Relaxed structures: Pna21 MgGeN2(010) on Cmc21 Bi2GeO5(100)

1 cell of MgGeN2(010) on 1 of Bi2GeO5(100), with [001] along [001]; the film is strained by +3.8% and −0.1% in the plane and −1.0% along its normal. The learned potential PET-MAD placed the film on the substrate, for up to three pairs of terminations. DFT then relaxed up to 6 Å on each side of the interface, with the rest of the substrate held and the rest of the film rigid, and the same atoms of each slab alone.

The interface (12 Bi, 18 Ge, 12 Mg, 24 N and 30 O atoms), relaxed in r2SCAN+rVV10:
96
Lattice="5.356 0 0 0 5.4836 0 0 0 56" pbc="T T F"
O 1.809 4.865 6.949
O 4.488 0.635 6.951
Bi 2.648 1.027 7.843
Bi 5.326 4.469 7.838
O 0.733 0.476 9.33
O 3.412 5.013 9.328
O 3.947 2.351 10.162
O 1.27 3.139 10.159
Ge 0.226 1.696 10.449
Ge 2.904 3.795 10.447
O 0.362 1.156 12.096
O 3.04 4.335 12.094
Bi 2.695 1.226 13.094
Bi 0.017 4.258 13.094
O 4.139 0.052 14.364
O 1.461 2.69 14.393
O 4.139 2.794 14.393
O 1.461 5.431 14.364
Bi 0.017 1.516 15.663
Bi 2.695 3.968 15.663
O 3.13 1.806 16.776
O 0.452 3.678 16.776
O 1.132 0.492 18.296
Ge 2.844 1.027 18.296
Ge 0.166 4.457 18.296
O 3.81 4.992 18.296
O 3.13 1.806 19.817
O 0.452 3.678 19.817
Bi 0.017 1.516 20.93
Bi 2.695 3.968 20.93
O 4.139 0.052 22.229
O 1.461 2.69 22.199
O 4.139 2.794 22.199
O 1.461 5.431 22.229
Bi 2.695 1.226 23.499
Bi 0.017 4.258 23.499
O 0.362 1.12 24.488
O 3.01 4.364 24.495
Ge 0.201 1.695 26.118
Ge 2.88 3.778 26.125
O 3.902 2.309 26.342
O 1.223 3.152 26.393
O 0.696 0.534 27.303
O 3.35 4.896 27.346
Bi 5.102 4.575 28.725
Bi 2.454 1.369 28.879
O 4.489 0.961 29.517
O 1.853 4.937 29.684
N 1.81 2.209 30.87
Mg 5.098 1.994 31.056
Ge 2.413 3.916 31.111
N 4.276 3.926 31.124
Mg 2.379 1.144 32.601
N 1.601 4.705 32.558
Ge 5.072 4.721 32.627
N 4.503 1.009 32.774
N 4.508 3.76 34.14
Ge 5.077 1.981 34.273
Mg 2.373 3.865 34.293
N 1.606 1.929 34.383
N 4.281 1.25 35.788
Ge 2.397 1.188 35.9
Mg 5.047 4.8 35.889
N 1.83 4.892 36.017
N 1.83 2.15 37.411
Mg 5.047 2.058 37.539
Ge 2.397 3.929 37.528
N 4.284 3.995 37.644
N 1.605 4.661 39.048
Mg 2.371 1.113 39.152
Ge 5.074 4.726 39.164
N 4.506 1.021 39.282
N 4.506 3.763 40.674
Ge 5.074 1.984 40.791
Mg 2.371 3.855 40.802
N 1.606 1.918 40.904
N 4.285 1.252 42.312
Ge 2.397 1.188 42.426
Mg 5.047 4.8 42.415
N 1.83 4.892 42.542
N 1.83 2.15 43.937
Mg 5.047 2.058 44.065
Ge 2.397 3.929 44.054
N 4.284 3.995 44.169
Mg 2.365 1.111 45.637
N 1.605 4.656 45.575
Ge 5.078 4.725 45.686
N 4.509 1.026 45.797
N 4.517 3.771 47.208
Ge 5.049 1.994 47.316
N 1.578 1.945 47.424
Mg 2.382 3.821 47.376
Ge 2.473 0.903 48.636
N 4.24 1.2 48.778
Mg 5.152 4.853 48.893
N 1.793 4.846 49.063

The strained slab of Pna21 MgGeN2(010) alone (12 Ge, 12 Mg and 24 N atoms), relaxed in r2SCAN+rVV10:
48
Lattice="5.356 0 0 0 5.4836 0 0 0 32" pbc="T T F"
N 1.802 2.09 6.909
Mg 5.154 2.092 7.07
N 4.255 3.926 7.202
Ge 2.483 3.635 7.334
Mg 2.395 1.074 8.595
N 1.596 4.681 8.553
Ge 5.066 4.722 8.659
N 4.526 1.019 8.766
N 4.525 3.76 10.186
Ge 5.093 1.976 10.287
Mg 2.382 3.844 10.332
N 1.624 1.904 10.401
N 4.297 1.241 11.804
Ge 2.413 1.178 11.925
Mg 5.063 4.79 11.914
N 1.846 4.883 12.041
N 1.845 2.141 13.436
Mg 5.062 2.049 13.564
Ge 2.413 3.92 13.553
N 4.3 3.986 13.669
N 1.621 4.652 15.073
Mg 2.386 1.104 15.177
Ge 5.089 4.717 15.189
N 4.521 1.012 15.307
N 4.522 3.754 16.698
Ge 5.089 1.975 16.816
Mg 2.386 3.846 16.827
N 1.621 1.909 16.929
N 4.3 1.243 18.337
Mg 5.063 4.79 18.44
Ge 2.413 1.178 18.451
N 1.846 4.883 18.567
N 1.845 2.141 19.962
Mg 5.062 2.049 20.09
Ge 2.413 3.92 20.078
N 4.3 3.986 20.194
N 1.621 4.647 21.6
Mg 2.381 1.102 21.662
Ge 5.094 4.716 21.71
N 4.525 1.016 21.822
N 4.533 3.762 23.233
Ge 5.065 1.984 23.34
N 1.593 1.936 23.449
Mg 2.397 3.812 23.401
Ge 2.488 0.894 24.661
N 4.256 1.191 24.803
Mg 5.168 4.844 24.918
N 1.809 4.837 25.088

The interface (12 Bi, 18 Ge, 12 Mg, 24 N and 30 O atoms), relaxed in r2SCAN+rVV10:
96
Lattice="5.356 0 0 0 5.4836 0 0 0 56" pbc="T T F"
O 4.488 0.635 6.98
O 1.809 4.865 6.978
Bi 2.648 1.027 7.872
Bi 5.326 4.469 7.867
O 0.733 0.476 9.359
O 3.412 5.013 9.356
O 3.947 2.351 10.191
O 1.27 3.139 10.188
Ge 0.226 1.696 10.478
Ge 2.904 3.795 10.476
O 0.362 1.156 12.125
O 3.04 4.335 12.123
Bi 2.695 1.226 13.123
Bi 0.017 4.258 13.123
O 4.139 0.052 14.393
O 1.461 2.69 14.422
O 4.139 2.794 14.422
O 1.461 5.431 14.393
Bi 0.017 1.516 15.692
Bi 2.695 3.968 15.692
O 3.13 1.806 16.805
O 0.452 3.678 16.805
O 1.132 0.492 18.325
Ge 2.844 1.027 18.325
Ge 0.166 4.457 18.325
O 3.81 4.992 18.325
O 3.13 1.806 19.845
O 0.452 3.678 19.845
Bi 0.017 1.516 20.958
Bi 2.695 3.968 20.958
O 1.461 2.69 22.228
O 4.139 2.794 22.228
O 4.139 0.052 22.258
O 1.461 5.431 22.258
Bi 2.695 1.226 23.528
Bi 0.017 4.258 23.528
O 2.966 4.349 24.48
O 0.39 1.128 24.553
Ge 2.891 3.835 26.14
Ge 0.207 1.738 26.166
O 3.92 2.373 26.36
O 1.244 3.193 26.471
O 3.445 5.026 27.247
O 0.664 0.626 27.416
Bi 2.436 1.19 28.832
Bi 5.186 4.417 28.767
O 1.863 4.734 29.49
O 4.519 0.803 29.69
N 1.672 1.802 30.882
Mg 2.439 3.693 31.038
Ge 5.224 1.751 31.102
N 4.542 3.501 31.092
N 4.566 0.782 32.535
Mg 2.439 0.919 32.598
Ge 5.133 4.488 32.613
N 1.653 4.472 32.767
N 4.337 3.753 34.128
Mg 5.114 1.822 34.267
Ge 2.45 3.701 34.261
N 1.891 1.919 34.374
N 1.891 4.656 35.773
Ge 2.453 0.954 35.885
Mg 5.103 4.566 35.896
N 4.34 1.019 36.001
N 1.661 1.685 37.405
Ge 5.129 1.751 37.52
Mg 2.427 3.621 37.509
N 4.561 3.529 37.638
N 4.562 0.787 39.03
Ge 5.13 4.492 39.148
Mg 2.427 0.88 39.159
N 1.662 4.427 39.261
N 4.341 3.76 40.668
Mg 5.103 1.824 40.771
Ge 2.453 3.696 40.782
N 1.886 1.917 40.899
N 1.886 4.659 42.293
Ge 2.453 0.954 42.41
Mg 5.103 4.566 42.421
N 4.34 1.019 42.526
N 1.661 1.685 43.93
Ge 5.129 1.751 44.046
Mg 2.427 3.621 44.034
N 4.561 3.529 44.164
N 4.573 0.791 45.557
Mg 2.425 0.865 45.648
Ge 5.133 4.489 45.669
N 1.662 4.408 45.786
N 4.341 3.755 47.196
Mg 5.124 1.836 47.338
Ge 2.463 3.676 47.314
N 1.871 1.91 47.439
Ge 2.682 0.775 48.64
N 1.852 4.658 48.77
Mg 5.183 4.672 48.881
N 4.356 0.999 49.032

The strained slab of Pna21 MgGeN2(010) alone (12 Ge, 12 Mg and 24 N atoms), relaxed in r2SCAN+rVV10:
48
Lattice="5.356 0 0 0 5.4836 0 0 0 32" pbc="T T F"
N 1.696 1.717 6.923
Mg 2.516 3.533 7.072
N 4.538 3.532 7.202
Ge 0.018 1.928 7.312
N 4.564 0.797 8.525
Mg 2.463 0.88 8.613
Ge 5.158 4.516 8.649
N 1.685 4.445 8.764
N 4.363 3.784 10.183
Mg 5.125 1.844 10.31
Ge 2.476 3.705 10.288
N 1.914 1.917 10.404
N 1.906 4.663 11.799
Ge 2.47 0.963 11.921
Mg 5.119 4.575 11.932
N 4.357 1.029 12.037
N 1.678 1.695 13.441
Mg 2.443 3.631 13.545
Ge 5.146 1.76 13.556
N 4.578 3.538 13.674
N 4.579 0.797 15.066
Mg 2.443 0.889 15.195
Ge 5.146 4.502 15.184
N 1.678 4.436 15.297
N 4.357 3.77 16.704
Mg 5.12 1.833 16.807
Ge 2.47 3.705 16.818
N 1.903 1.926 16.935
N 1.902 4.668 18.329
Ge 2.47 0.963 18.446
Mg 5.119 4.575 18.457
N 4.357 1.029 18.562
N 1.678 1.695 19.966
Ge 5.146 1.76 20.082
Mg 2.443 3.631 20.07
N 4.578 3.538 20.2
N 4.59 0.801 21.593
Mg 2.442 0.875 21.684
Ge 5.149 4.499 21.705
N 1.679 4.418 21.822
N 4.358 3.764 23.232
Mg 5.14 1.845 23.374
Ge 2.48 3.685 23.35
N 1.887 1.919 23.475
Ge 2.699 0.785 24.676
N 1.868 4.668 24.806
Mg 5.2 4.682 24.918
N 4.373 1.009 25.068
